Relaxed structures from a DFT study of interstitial Mo in SiC (P63mc)

They can include metastable forms and reference structures, such as a clean host or a free molecule. Learned potentials proposed many of the starting structures, and made any amorphous part.

A periodic cell (C200MoSi200), relaxed in HSE06:
401
Lattice="15.3638 0 0 -7.6819 13.3055 0 0 0 20.1123" pbc="T T T"
Si 10.754 2.662 0
Si 9.219 5.322 0
Si 12.29 5.322 0
Si 1.536 7.983 -0.002
Si 4.609 7.983 -0.002
Si 3.073 10.644 -0.002
C 3.073 0 1.877
C 9.219 0 1.885
C 12.29 0 1.885
C -1.536 2.661 1.886
C 1.539 2.663 1.875
C 4.606 2.663 1.875
C 7.681 2.661 1.886
C 10.754 2.663 1.888
C 0 5.323 1.885
C 3.073 5.323 1.883
C 6.146 5.323 1.885
C 9.22 5.321 1.888
C 12.289 5.321 1.888
C -4.609 7.984 1.886
C -1.536 7.983 1.885
C 1.536 7.983 1.885
C 4.609 7.983 1.885
C 7.681 7.983 1.885
C -3.07 10.646 1.875
C 0 10.644 1.883
C 3.073 10.644 1.885
C 6.145 10.644 1.883
C 9.215 10.646 1.875
C -1.536 13.302 1.875
C 7.681 13.302 1.875
Si 0.007 1.77 2.496
Si 3.073 1.773 2.504
Si 6.138 1.77 2.496
Si 9.22 1.773 2.514
Si 12.289 1.773 2.514
Si -1.536 4.437 2.514
Si 1.536 4.435 2.51
Si 4.609 4.435 2.51
Si 7.682 4.437 2.514
Si 10.754 4.435 2.524
Si -3.071 7.095 2.514
Si 0 7.096 2.514
Si 3.073 7.096 2.513
Si 6.145 7.096 2.514
Si 9.216 7.095 2.514
Si -4.609 9.766 2.496
Si -1.536 9.758 2.51
Si 1.536 9.757 2.513
Si 4.609 9.757 2.513
Si 7.682 9.758 2.51
Si -6.145 12.419 2.504
Si -3.073 12.419 2.504
Si 0 12.418 2.51
Si 3.073 12.418 2.514
Si 6.145 12.418 2.51
C 0.017 1.764 4.379
C 3.073 1.772 4.394
C 6.128 1.764 4.379
C 9.218 1.773 4.409
C 12.291 1.773 4.409
C -1.536 4.435 4.409
C 1.537 4.434 4.403
C 4.608 4.434 4.403
C 7.681 4.435 4.409
C 10.754 4.435 4.423
C -3.073 7.097 4.409
C 0 7.096 4.407
C 3.073 7.096 4.406
C 6.145 7.096 4.407
C 9.218 7.097 4.409
C -4.609 9.777 4.379
C -1.537 9.759 4.403
C 1.536 9.757 4.406
C 4.609 9.757 4.406
C 7.682 9.759 4.403
C -6.144 12.419 4.394
C -3.075 12.419 4.394
C -0.002 12.418 4.403
C 3.073 12.418 4.407
C 6.147 12.418 4.403
Si 3.073 0 5.018
Si -1.511 2.646 4.981
Si 7.656 2.646 4.981
Si 1.542 2.658 5.017
Si 4.603 2.658 5.017
Si 10.754 2.663 5.047
Si 0.003 5.322 5.029
Si 3.073 5.322 5.026
Si 6.142 5.322 5.029
Si 9.22 5.321 5.047
Si 12.289 5.321 5.047
Si -4.609 8.013 4.981
Si -1.535 7.986 5.029
Si 1.537 7.983 5.028
Si 4.608 7.983 5.028
Si 7.68 7.986 5.029
Si -0.001 10.644 5.026
Si 3.073 10.644 5.028
Si 6.146 10.644 5.026
Si -6.147 10.651 5.017
Si -3.072 10.651 5.017
Si -7.677 13.301 5.017
Si -1.542 13.301 5.017
Si 1.534 13.302 5.029
Si 4.611 13.302 5.029
C -1.426 2.597 6.849
C 7.571 2.597 6.849
C -4.609 8.111 6.849
C 3.073 0 6.905
C 10.754 2.631 6.944
C 1.555 2.654 6.903
C 4.59 2.654 6.903
C -3.047 5.337 6.944
C 0.011 5.321 6.916
C 3.073 5.321 6.912
C 6.134 5.321 6.916
C 9.192 5.337 6.944
C -1.532 7.993 6.916
C 1.538 7.984 6.914
C 4.607 7.984 6.914
C 7.677 7.993 6.916
C -0.001 10.645 6.912
C 3.073 10.642 6.914
C 6.146 10.645 6.912
C -6.149 10.664 6.903
C -3.069 10.664 6.903
C -7.667 13.292 6.903
C -1.552 13.292 6.903
C 1.53 13.296 6.916
C 4.615 13.296 6.916
Si 7.656 0.847 7.543
Si 13.853 0.847 7.543
Si 1.543 0.883 7.54
Si 4.603 0.883 7.54
Si 9.003 3.424 7.513
Si 12.506 3.424 7.513
Si 0.047 3.546 7.543
Si 3.073 3.547 7.54
Si 6.098 3.546 7.543
Si 1.542 6.211 7.544
Si 4.603 6.211 7.544
Si 10.754 6.457 7.513
Si -3.051 8.912 7.543
Si 0.004 8.874 7.544
Si 3.073 8.87 7.544
Si 6.141 8.874 7.544
Si 9.196 8.912 7.543
Si -4.609 11.539 7.54
Si -1.538 11.532 7.54
Si 1.535 11.525 7.544
Si 4.61 11.525 7.544
Si 7.683 11.532 7.54
Si 10.754 0.867 7.56
Si -1.519 6.219 7.56
Si 7.664 6.219 7.56
Mo 10.754 4.435 8.376
C 1.54 0.884 9.433
C 4.605 0.884 9.433
C 7.662 0.868 9.433
C 10.755 0.867 9.44
C 13.847 0.868 9.433
C 0.027 3.54 9.433
C 3.073 3.548 9.433
C 6.119 3.54 9.433
C -1.519 6.219 9.44
C 1.54 6.21 9.435
C 4.605 6.21 9.435
C 7.664 6.219 9.44
C -3.066 8.897 9.433
C 0.003 8.873 9.435
C 3.073 8.87 9.435
C 6.142 8.873 9.435
C 9.211 8.897 9.433
C -4.609 11.536 9.433
C -1.537 11.531 9.433
C 1.535 11.527 9.435
C 4.61 11.527 9.435
C 7.682 11.531 9.433
C 9.092 3.475 9.461
C 12.417 3.475 9.461
C 10.754 6.355 9.461
Si 3.073 0 10.057
Si -1.49 2.634 10.075
Si 7.635 2.634 10.075
Si 10.754 2.631 10.071
Si 1.549 2.657 10.059
Si 4.596 2.657 10.059
Si -3.047 5.337 10.071
Si 0.008 5.317 10.056
Si 3.073 5.322 10.056
Si 6.137 5.317 10.056
Si 9.192 5.337 10.071
Si -4.609 8.037 10.075
Si -1.536 7.993 10.056
Si 1.537 7.984 10.056
Si 4.608 7.984 10.056
Si 7.681 7.993 10.056
Si -0.001 10.645 10.056
Si 3.073 10.644 10.056
Si 6.146 10.645 10.056
Si -6.149 10.657 10.059
Si -3.07 10.657 10.059
Si -7.672 13.296 10.059
Si -1.546 13.296 10.059
Si 1.528 13.3 10.056
Si 4.617 13.3 10.056
C 3.073 0 11.945
C 9.215 -0.001 11.941
C 12.294 -0.001 11.941
C 1.541 2.658 11.946
C 4.604 2.658 11.946
C 10.755 2.662 11.944
C 0.002 5.319 11.941
C 3.073 5.321 11.942
C 6.143 5.319 11.941
C 9.219 5.321 11.944
C 12.29 5.321 11.944
C -1.538 7.987 11.941
C 1.536 7.983 11.942
C 4.609 7.983 11.942
C 7.683 7.987 11.941
C -6.145 10.65 11.946
C -3.073 10.65 11.946
C -0.001 10.645 11.942
C 3.073 10.644 11.942
C 6.146 10.645 11.942
C -7.677 13.303 11.946
C -1.542 13.303 11.946
C -1.516 2.649 11.956
C 7.661 2.649 11.956
C -4.609 8.007 11.956
Si 0.011 1.768 12.583
Si 3.073 1.772 12.575
Si 6.134 1.768 12.583
Si 9.21 1.773 12.568
Si 12.299 1.773 12.568
Si -1.532 4.429 12.568
Si 1.538 4.433 12.571
Si 4.608 4.433 12.571
Si 7.677 4.429 12.568
Si 10.754 4.435 12.56
Si -3.076 7.104 12.568
Si -0.001 7.096 12.568
Si 3.073 7.096 12.57
Si 6.146 7.096 12.568
Si 9.221 7.104 12.568
Si -4.609 9.77 12.583
Si -1.538 9.76 12.571
Si 1.536 9.758 12.57
Si 4.609 9.758 12.57
Si 7.683 9.76 12.571
Si -6.144 12.419 12.575
Si -3.074 12.419 12.575
Si -0.003 12.418 12.571
Si 3.073 12.419 12.568
Si 6.148 12.418 12.571
C 0.004 1.771 14.471
C 3.073 1.773 14.466
C 6.141 1.771 14.471
C 9.218 1.774 14.461
C 12.291 1.774 14.461
C -1.536 4.435 14.461
C 1.536 4.434 14.463
C 4.609 4.434 14.463
C 7.681 4.435 14.461
C 10.754 4.435 14.457
C -3.073 7.097 14.461
C -0.001 7.096 14.461
C 3.073 7.096 14.461
C 6.146 7.096 14.461
C 9.218 7.097 14.461
C -4.609 9.762 14.471
C -1.537 9.758 14.463
C 1.536 9.757 14.462
C 4.609 9.757 14.462
C 7.682 9.758 14.463
C -6.145 12.419 14.466
C -3.074 12.419 14.466
C -0.001 12.418 14.463
C 3.073 12.419 14.461
C 6.146 12.418 14.463
Si 0.001 -0.001 15.087
Si 3.073 0 15.086
Si 6.145 -0.001 15.087
Si 9.218 0 15.082
Si 12.291 0 15.082
Si -1.536 2.66 15.082
Si 1.538 2.661 15.087
Si 4.608 2.661 15.087
Si 7.681 2.66 15.082
Si 10.754 2.662 15.08
Si -3.074 5.322 15.08
Si -0.001 5.322 15.082
Si 3.073 5.322 15.083
Si 6.146 5.322 15.082
Si 9.219 5.322 15.08
Si -4.609 7.984 15.082
Si -1.537 7.983 15.082
Si 1.536 7.983 15.082
Si 4.609 7.983 15.082
Si 7.682 7.983 15.082
Si -6.146 10.646 15.087
Si -3.072 10.646 15.087
Si 0 10.644 15.083
Si 3.073 10.645 15.082
Si 6.145 10.644 15.083
C -0.001 -0.001 16.971
C 3.073 0 16.97
C 6.146 -0.001 16.971
C 9.219 0 16.969
C 12.29 0 16.969
C -1.537 2.661 16.969
C 1.536 2.662 16.971
C 4.609 2.662 16.971
C 7.682 2.661 16.969
C 10.754 2.661 16.968
C -3.073 5.322 16.968
C -0.001 5.322 16.969
C 3.073 5.323 16.969
C 6.146 5.322 16.969
C 9.218 5.322 16.968
C -4.609 7.983 16.969
C -1.537 7.983 16.969
C 1.536 7.983 16.968
C 4.609 7.983 16.968
C 7.682 7.983 16.969
C -6.147 10.644 16.971
C -3.072 10.644 16.971
C 0.001 10.644 16.969
C 3.073 10.644 16.968
C 6.144 10.644 16.969
Si 1.536 0.887 17.597
Si 4.609 0.887 17.597
Si 7.683 0.887 17.597
Si 10.754 0.888 17.597
Si 13.826 0.887 17.597
Si -0.001 3.549 17.597
Si 3.073 3.55 17.597
Si 6.146 3.549 17.597
Si 9.219 3.548 17.597
Si 12.29 3.548 17.597
Si -1.537 6.209 17.597
Si 1.536 6.209 17.597
Si 4.609 6.209 17.597
Si 7.682 6.209 17.597
Si 10.754 6.209 17.597
Si -3.073 8.869 17.597
Si 0 8.87 17.597
Si 3.073 8.87 17.597
Si 6.145 8.87 17.597
Si 9.218 8.869 17.597
Si -4.609 11.531 17.597
Si -1.535 11.53 17.597
Si 1.537 11.531 17.597
Si 4.609 11.531 17.597
Si 7.68 11.53 17.597
C 1.536 0.887 19.487
C 4.609 0.887 19.487
C 7.683 0.887 19.489
C 10.754 0.888 19.49
C 13.826 0.887 19.489
C -0.001 3.549 19.489
C 6.146 3.549 19.489
C 9.219 3.548 19.49
C 12.29 3.548 19.49
C 3.073 3.55 19.486
C -1.538 6.209 19.49
C 1.536 6.209 19.489
C 4.609 6.209 19.489
C 7.683 6.209 19.49
C 10.754 6.208 19.49
C -3.073 8.869 19.489
C 0 8.87 19.489
C 3.073 8.87 19.49
C 6.145 8.87 19.489
C 9.218 8.869 19.489
C -4.609 11.531 19.487
C -1.535 11.53 19.486
C 1.537 11.532 19.489
C 4.608 11.532 19.489
C 7.68 11.53 19.486
Si 3.073 0 20.105
Si 9.219 0 20.11
Si 12.29 0 20.11
Si -1.537 2.661 20.11
Si 1.537 2.662 20.104
Si 4.608 2.662 20.104
Si 7.682 2.661 20.11
Si -0.001 5.322 20.11
Si 3.073 5.323 20.109
Si 6.146 5.322 20.11
Si -4.609 7.982 20.11
Si -1.537 7.983 20.11
Si 7.682 7.983 20.11
Si -3.071 10.644 20.104
Si 0 10.644 20.109
Si 6.145 10.644 20.109
Si 9.216 10.644 20.104
Si -1.536 13.304 20.104
Si 7.681 13.304 20.104

A periodic cell (C200MoSi200, charge +2, net moment 2 μB), relaxed in DD-r2SCAN (15.1% exact exchange):
401
Lattice="15.3472 0 0 -7.6736 13.291 0 0 0 20.0951" pbc="T T T"
C 3.173 5.376 1.825
C 12.156 5.386 1.825
C 7.672 13.151 1.825
C 6.141 -0.001 1.884
C 9.209 0.001 1.883
C 1.555 2.628 1.886
C 4.609 2.657 1.884
C 7.674 2.659 1.882
C 10.74 2.662 1.884
C 13.809 2.657 1.899
C -0.016 5.35 1.886
C 6.152 5.321 1.876
C 9.187 5.322 1.875
C -1.544 7.985 1.884
C 1.536 7.98 1.884
C 4.614 7.984 1.876
C 7.67 7.973 1.877
C 10.725 7.988 1.874
C -3.071 10.632 1.882
C 0 10.635 1.884
C 3.07 10.633 1.882
C 6.133 10.612 1.875
C 9.211 10.611 1.874
C -4.6 13.278 1.884
C 4.605 13.287 1.884
Si 0.033 1.518 2.408
Si 1.731 4.544 2.398
Si -1.738 4.587 2.408
Si 3.1 1.747 2.523
Si 6.148 1.767 2.513
Si 9.202 1.769 2.513
Si 12.257 1.76 2.524
Si 4.653 4.427 2.512
Si 7.671 4.43 2.511
Si 10.685 4.43 2.512
Si -3.101 7.142 2.513
Si -0.007 7.128 2.523
Si 3.091 7.133 2.512
Si 6.143 7.091 2.511
Si 9.198 7.093 2.511
Si -4.605 9.746 2.511
Si 4.602 9.745 2.51
Si 7.672 9.736 2.511
Si -1.537 9.759 2.513
Si 1.535 9.758 2.513
Si -6.108 12.351 2.513
Si -3.06 12.398 2.513
Si 0.001 12.406 2.514
Si 3.063 12.402 2.513
Si 6.109 12.355 2.512
Mo 0.011 3.551 3.325
C 0.006 1.696 4.444
C 3.097 1.757 4.407
C 6.146 1.77 4.402
C 9.206 1.772 4.403
C 12.261 1.763 4.406
C 4.613 4.431 4.4
C 7.672 4.43 4.401
C 10.731 4.434 4.399
C -1.598 4.474 4.444
C 1.59 4.463 4.448
C -3.081 7.101 4.401
C 0 7.121 4.407
C 3.074 7.096 4.4
C 6.139 7.089 4.401
C 9.205 7.09 4.401
C -4.604 9.747 4.401
C 4.603 9.746 4.401
C 7.673 9.743 4.401
C -1.536 9.754 4.403
C 1.537 9.754 4.402
C -6.134 12.389 4.401
C -3.064 12.401 4.403
C 0.002 12.406 4.403
C 3.068 12.404 4.403
C 6.136 12.393 4.399
Si 9.207 0 5.028
Si 4.628 2.659 5.033
Si 7.676 2.659 5.028
Si 10.727 2.661 5.032
Si 3.112 5.341 5.049
Si 6.148 5.321 5.03
Si 9.196 5.322 5.03
Si 12.232 5.345 5.048
Si -1.549 7.995 5.034
Si 1.547 7.995 5.033
Si 4.613 7.981 5.03
Si 7.672 7.974 5.028
Si 10.731 7.983 5.031
Si -3.07 10.633 5.029
Si 0 10.638 5.029
Si 3.071 10.635 5.028
Si 6.138 10.62 5.03
Si 9.209 10.618 5.031
Si 7.675 13.237 5.048
Si -4.594 13.269 5.034
Si -1.53 13.289 5.029
Si 4.598 13.276 5.032
Si 1.613 2.602 5.099
Si 13.748 2.621 5.083
Si -0.009 5.413 5.099
C 6.14 0 6.909
C 9.209 0.001 6.909
C 1.539 2.654 6.938
C 4.607 2.659 6.911
C 7.674 2.659 6.909
C 10.742 2.66 6.91
C 13.809 2.657 6.93
C -0.002 5.322 6.938
C 3.078 5.321 6.919
C 6.14 5.317 6.91
C 9.206 5.318 6.91
C 12.269 5.323 6.919
C -1.538 7.977 6.911
C 1.537 7.977 6.911
C 4.605 7.976 6.91
C 7.673 7.974 6.909
C 10.74 7.976 6.911
C -3.07 10.633 6.909
C 0 10.634 6.909
C 3.07 10.634 6.909
C 6.139 10.631 6.91
C 9.208 10.63 6.911
C -4.604 13.287 6.911
C 4.605 13.289 6.91
C 7.675 13.281 6.918
Si 4.608 0.884 7.543
Si 7.674 0.886 7.541
Si 10.741 0.885 7.542
Si 6.144 3.546 7.544
Si 9.205 3.546 7.543
Si 4.614 6.209 7.55
Si 7.673 6.204 7.543
Si 10.732 6.209 7.549
Si -3.074 8.864 7.544
Si 0 8.865 7.543
Si 3.073 8.865 7.544
Si 6.14 8.86 7.543
Si 9.206 8.859 7.544
Si -4.604 11.513 7.544
Si -1.534 11.519 7.541
Si 1.535 11.52 7.541
Si 4.604 11.515 7.543
Si 7.674 11.507 7.549
Si 1.538 0.867 7.557
Si 13.811 0.872 7.553
Si -0.002 3.543 7.555
Si 3.085 3.55 7.556
Si 12.265 3.55 7.553
Si -1.55 6.215 7.557
Si 1.547 6.214 7.556
C 1.535 0.884 9.435
C 4.604 0.886 9.428
C 7.674 0.886 9.427
C 10.744 0.887 9.428
C 13.813 0.884 9.433
C 0 3.545 9.432
C 3.071 3.545 9.434
C 6.139 3.545 9.429
C 9.208 3.545 9.429
C 12.276 3.546 9.433
C -1.537 6.204 9.435
C 1.536 6.204 9.434
C 4.606 6.204 9.433
C 7.673 6.203 9.429
C 10.741 6.204 9.432
C -3.071 8.861 9.429
C 0 8.861 9.428
C 3.07 8.861 9.429
C 6.139 8.861 9.429
C 9.207 8.86 9.429
C -4.604 11.518 9.429
C -1.535 11.519 9.428
C 1.535 11.519 9.427
C 4.604 11.519 9.429
C 7.673 11.517 9.432
Si 6.14 0 10.051
Si 9.208 0 10.051
Si 1.537 2.657 10.056
Si 4.608 2.657 10.054
Si 7.674 2.657 10.051
Si 10.74 2.657 10.053
Si 13.81 2.657 10.055
Si 0 5.319 10.056
Si 3.073 5.319 10.057
Si 6.14 5.316 10.053
Si 9.206 5.316 10.053
Si 12.274 5.318 10.057
Si -4.606 7.976 10.053
Si -1.536 7.979 10.054
Si 1.535 7.979 10.054
Si 4.605 7.976 10.053
Si 7.673 7.975 10.051
Si -6.138 10.631 10.053
Si -3.069 10.634 10.052
Si 0 10.635 10.051
Si 3.069 10.634 10.051
Si 6.138 10.632 10.053
Si -4.601 13.289 10.054
Si 4.602 13.289 10.053
Si 7.673 13.287 10.057
C 0 0 11.935
C 3.07 0 11.934
C 6.139 0 11.932
C 9.208 0 11.932
C 12.277 0 11.934
C -1.535 2.658 11.935
C 1.535 2.658 11.935
C 4.605 2.658 11.934
C 7.674 2.658 11.932
C 10.743 2.658 11.934
C -3.07 5.317 11.935
C 0 5.317 11.935
C 3.07 5.317 11.935
C 6.139 5.316 11.933
C 9.208 5.316 11.933
C -4.604 7.975 11.933
C -1.535 7.976 11.934
C 1.534 7.976 11.934
C 4.604 7.975 11.933
C 7.673 7.975 11.932
C -6.139 10.633 11.933
C -3.069 10.633 11.932
C 0 10.633 11.932
C 3.069 10.634 11.932
C 6.138 10.633 11.933
Si 0 1.772 12.562
Si 3.071 1.771 12.562
Si 6.14 1.771 12.561
Si 9.208 1.772 12.561
Si 12.277 1.772 12.562
Si -1.536 4.431 12.562
Si 1.535 4.431 12.562
Si 4.605 4.43 12.561
Si 7.673 4.429 12.559
Si 10.742 4.43 12.561
Si -3.07 7.09 12.561
Si 0 7.09 12.562
Si 3.069 7.09 12.561
Si 6.139 7.089 12.559
Si 9.208 7.089 12.559
Si -4.603 9.748 12.559
Si -1.534 9.748 12.561
Si 1.534 9.748 12.561
Si 4.603 9.748 12.559
Si 7.673 9.747 12.559
Si -6.138 12.404 12.561
Si -3.068 12.405 12.561
Si 0 12.405 12.561
Si 3.068 12.405 12.561
Si 6.138 12.404 12.561
C 4.604 4.43 14.45
C 7.673 4.429 14.447
C 10.743 4.43 14.45
C -3.069 7.089 14.45
C 3.068 7.089 14.45
C 6.138 7.088 14.448
C 9.208 7.088 14.447
C -4.603 9.748 14.447
C 4.602 9.748 14.447
C 7.673 9.747 14.447
C -6.139 12.405 14.45
C 6.138 12.405 14.45
C 0 1.772 14.451
C 3.069 1.772 14.451
C 6.139 1.772 14.45
C 9.208 1.772 14.451
C 12.278 1.772 14.451
C -1.535 4.431 14.451
C 1.534 4.43 14.451
C 0 7.089 14.451
C -1.534 9.748 14.45
C 1.534 9.748 14.45
C -3.069 12.405 14.45
C 0 12.405 14.451
C 3.069 12.406 14.451
Si 0 -0.001 15.066
Si 3.07 -0.001 15.067
Si 6.139 0 15.069
Si 9.208 0 15.07
Si 12.277 0 15.068
Si -1.535 2.658 15.067
Si 1.535 2.658 15.066
Si 4.605 2.658 15.067
Si 7.674 2.658 15.068
Si 10.742 2.658 15.068
Si -3.071 5.317 15.066
Si 0 5.317 15.066
Si 3.07 5.317 15.066
Si 6.14 5.316 15.063
Si 9.206 5.316 15.063
Si -4.605 7.977 15.063
Si -1.535 7.976 15.067
Si 1.534 7.976 15.067
Si 4.604 7.977 15.063
Si 7.673 7.975 15.064
Si -6.138 10.632 15.063
Si -3.069 10.633 15.068
Si 0 10.634 15.069
Si 3.069 10.633 15.068
Si 6.137 10.632 15.063
C 6.141 5.315 16.947
C 9.205 5.315 16.947
C -4.605 7.978 16.947
C 4.603 7.978 16.947
C 7.673 7.974 16.948
C -6.137 10.631 16.947
C 6.136 10.631 16.947
C 3.071 -0.001 16.954
C 6.139 0 16.955
C 9.208 0 16.956
C 12.277 0 16.955
C -1.534 2.659 16.957
C 1.535 2.658 16.956
C 4.605 2.657 16.954
C 7.674 2.658 16.954
C 10.743 2.658 16.955
C -0.001 5.317 16.956
C 3.07 5.317 16.954
C 12.275 5.317 16.955
C -1.535 7.977 16.954
C 1.534 7.977 16.954
C -3.069 10.633 16.954
C 0 10.634 16.955
C 3.069 10.634 16.954
C 7.673 13.289 16.955
Si 1.537 0.883 17.571
Si 4.606 0.885 17.579
Si 7.674 0.886 17.58
Si 10.742 0.886 17.58
Si 13.81 0.885 17.573
Si 0.001 3.545 17.572
Si 3.073 3.543 17.571
Si 6.14 3.544 17.576
Si 9.207 3.545 17.577
Si 12.275 3.543 17.573
Si -1.537 6.207 17.571
Si 1.535 6.207 17.571
Si 4.612 6.207 17.562
Si 7.673 6.203 17.572
Si 10.733 6.208 17.562
Si -3.071 8.862 17.576
Si -0.001 8.863 17.579
Si 3.07 8.862 17.576
Si 6.139 8.86 17.572
Si 9.206 8.86 17.571
Si -4.604 11.517 17.576
Si -1.535 11.519 17.58
Si 1.534 11.52 17.58
Si 4.604 11.518 17.577
Si 7.673 11.508 17.562
C 4.62 6.212 19.45
C 10.723 6.213 19.449
C 7.673 11.497 19.449
C 1.535 0.88 19.471
C 4.604 0.885 19.474
C 7.674 0.886 19.473
C 10.744 0.887 19.475
C 13.814 0.885 19.475
C 0.003 3.546 19.477
C 3.073 3.545 19.471
C 6.14 3.545 19.471
C 9.208 3.545 19.471
C 12.277 3.547 19.475
C -1.54 6.206 19.471
C 1.537 6.206 19.471
C 7.672 6.204 19.464
C -3.073 8.861 19.47
C -0.001 8.861 19.474
C 3.07 8.862 19.471
C 6.139 8.859 19.464
C 9.204 8.859 19.463
C -4.606 11.516 19.47
C -1.536 11.519 19.473
C 1.535 11.519 19.473
C 4.605 11.518 19.471
Si 3.097 5.333 20.033
Si 12.247 5.335 20.033
Si 7.674 13.255 20.033
Si 9.207 0 20.092
Si -1.531 2.661 20.076
Si 1.538 2.655 20.067
Si 4.611 2.655 20.088
Si 7.674 2.657 20.09
Si 10.737 2.657 20.089
Si -0.001 5.322 20.067
Si 6.145 5.317 20.082
Si 9.198 5.318 20.082
Si -1.539 7.984 20.088
Si 1.535 7.983 20.088
Si 4.608 7.98 20.082
Si 7.672 7.974 20.084
Si 10.735 7.981 20.081
Si -3.069 10.633 20.09
Si 0 10.636 20.092
Si 3.068 10.634 20.09
Si 6.135 10.624 20.082
Si 9.21 10.623 20.081
Si -4.599 13.284 20.088
Si -1.533 13.29 20.092
Si 4.6 13.287 20.089
